Relaxed structures: P63/mmc CuScO2(11-22) on Cmc21 Sr2Nb2O7(010)

1 cell of CuScO2(11-22) on 3 of Sr2Nb2O7(010), with [1-100] along [001]; the film is strained by +2.7% and +0.5% in the plane and −1.0% along its normal. The learned potential PET-MAD placed the film on the substrate, for up to three pairs of terminations. DFT then relaxed up to 6 Å on each side of the interface, with the rest of the substrate held and the rest of the film rigid, and the same atoms of each slab alone.

The strained slab of P63/mmc CuScO2(11-22) alone (24 Cu, 48 O and 24 Sc atoms), relaxed in r2SCAN+rVV10:
96
Lattice="0 5.7132 0 -11.8827 0 0 0 0 32" pbc="T T F"
O -5.357 0.706 6.589
Sc -5.969 2.461 7.005
O -7.148 4.104 7.234
Cu -8.846 4.167 7.808
O -4.624 3.474 8.089
Sc -5.814 5.36 8.139
O -10.624 4.249 8.169
Sc -11.543 2.526 8.559
O -6.629 1.561 8.74
Cu -3.035 4.214 8.726
O -0.694 0.806 8.751
Cu -2.419 0.73 9.239
Cu -8.371 1.669 9.241
O -4.196 0.628 9.611
O -10.156 1.56 9.616
Sc -11.166 5.375 9.789
Sc -5.232 2.523 9.927
O -0.243 3.468 10.234
O -6.176 4.393 10.213
Cu -7.955 4.373 10.642
Cu -1.979 3.442 10.753
O -9.725 4.41 11.13
O -3.748 3.471 11.157
Sc -4.787 5.381 11.386
Sc -10.645 2.508 11.472
O -11.649 0.623 11.715
O -5.712 1.552 11.73
Cu -1.53 0.63 12.199
Cu -7.479 1.569 12.189
O -3.3 0.606 12.661
O -9.242 1.547 12.662
Sc -4.28 2.505 12.942
Sc -10.222 5.365 12.944
O -11.204 3.47 13.226
O -5.263 4.406 13.225
Cu -1.092 3.458 13.706
Cu -7.034 4.396 13.706
O -2.862 3.463 14.191
O -8.803 4.404 14.192
Sc -9.783 2.508 14.473
Sc -3.842 5.361 14.472
O -10.765 0.614 14.755
O -4.824 1.55 14.754
Cu -0.653 0.601 15.235
Cu -6.595 1.54 15.235
O -2.423 0.606 15.721
O -8.365 1.547 15.721
Sc -3.403 2.505 16.001
Sc -9.345 5.365 16.003
O -10.326 3.47 16.285
O -4.386 4.406 16.284
Cu -0.214 3.458 16.765
Cu -6.157 4.396 16.765
O -1.985 3.463 17.251
O -7.926 4.404 17.251
Sc -8.906 2.508 17.533
Sc -2.964 5.361 17.531
O -9.888 0.614 17.815
O -3.947 1.55 17.814
Cu -11.659 0.601 18.295
Cu -5.718 1.54 18.295
O -1.546 0.606 18.78
O -7.487 1.547 18.781
Sc -2.526 2.505 19.061
Sc -8.467 5.365 19.062
O -9.449 3.47 19.344
O -3.509 4.406 19.343
Cu -11.221 3.49 19.801
Cu -5.271 4.418 19.818
O -1.104 3.478 20.291
O -7.038 4.41 20.272
Sc -2.102 5.361 20.528
Sc -7.96 2.525 20.62
O -8.993 0.613 20.857
O -3.022 1.552 20.869
Cu -10.766 0.559 21.257
Cu -4.793 1.522 21.36
O -0.622 0.611 21.777
O -6.575 1.542 21.788
Sc -7.514 5.381 22.07
Sc -1.579 2.516 22.213
O -8.548 3.478 22.392
O -2.593 4.407 22.387
Cu -10.333 3.604 22.766
Cu -4.375 4.511 22.79
Cu -9.719 1.383 23.274
O -0.178 3.653 23.271
O -6.124 4.419 23.276
Sc -1.207 5.378 23.444
O -2.145 1.388 23.83
O -8.132 0.614 23.898
Sc -6.955 2.51 23.863
Cu -3.932 1.306 24.172
O -5.625 1.266 24.782
Sc -6.791 5.313 24.998
O -7.434 3.571 25.409
